Relaxed crystal structures

KBe4P3 (P4/mmm), relaxed in r2SCAN+rVV10:
{"group": "P4/mmm", "cell": {"a": 3.625, "c": 9.454}, "sites": [["K", "1a", 0, 0, 0], ["Be", "4i", 0, 0.5, 0.3513], ["P", "1b", 0, 0, 0.5], ["P", "2h", 0.5, 0.5, 0.2285]]}

KPbP (P63mc), relaxed in r2SCAN+rVV10:
{"group": "P6_3mc", "cell": {"a": 4.14, "c": 12.371}, "sites": [["Pb", "2a", 0, 0, 0], ["K", "2b", "1/3", "2/3", 0.2265], ["P", "2b", "1/3", "2/3", 0.8935]]}

KSnP (R3m), relaxed in r2SCAN+rVV10:
{"group": "R3m", "cell": {"a": 3.978, "c": 19.112}, "sites": [["Sn", "3a", 0, 0, 0], ["K", "3a", 0, 0, 0.4833], ["P", "3a", 0, 0, 0.2669]]}

KSnP (R-3m), relaxed in r2SCAN+rVV10:
{"group": "R-3m", "cell": {"a": 3.984, "c": 37.949}, "sites": [["K", "3a", 0, 0, 0], ["K", "3b", 0, 0, 0.5], ["P", "6c", 0, 0, 0.3942], ["Sn", "6c", 0, 0, 0.7605]]}

KSnP (P63mc), relaxed in r2SCAN+rVV10:
{"group": "P6_3mc", "cell": {"a": 3.974, "c": 12.869}, "sites": [["K", "2a", 0, 0, 0], ["P", "2b", "1/3", "2/3", 0.1729], ["Sn", "2b", "1/3", "2/3", 0.7721]]}

KSnP (P-6m2), relaxed in r2SCAN+rVV10:
{"group": "P-6m2", "cell": {"a": 3.973, "c": 12.748}, "sites": [["K", "1a", 0, 0, 0], ["K", "1d", "1/3", "2/3", 0.5], ["P", "2h", "1/3", "2/3", 0.1829], ["Sn", "2i", "2/3", "1/3", 0.2814]]}

KSnP (P-3m1), relaxed in r2SCAN+rVV10:
{"group": "P-3m1", "cell": {"a": 3.98, "c": 12.747}, "sites": [["K", "1a", 0, 0, 0], ["K", "1b", 0, 0, 0.5], ["P", "2d", "1/3", "2/3", 0.1812], ["Sn", "2d", "1/3", "2/3", 0.7202]]}
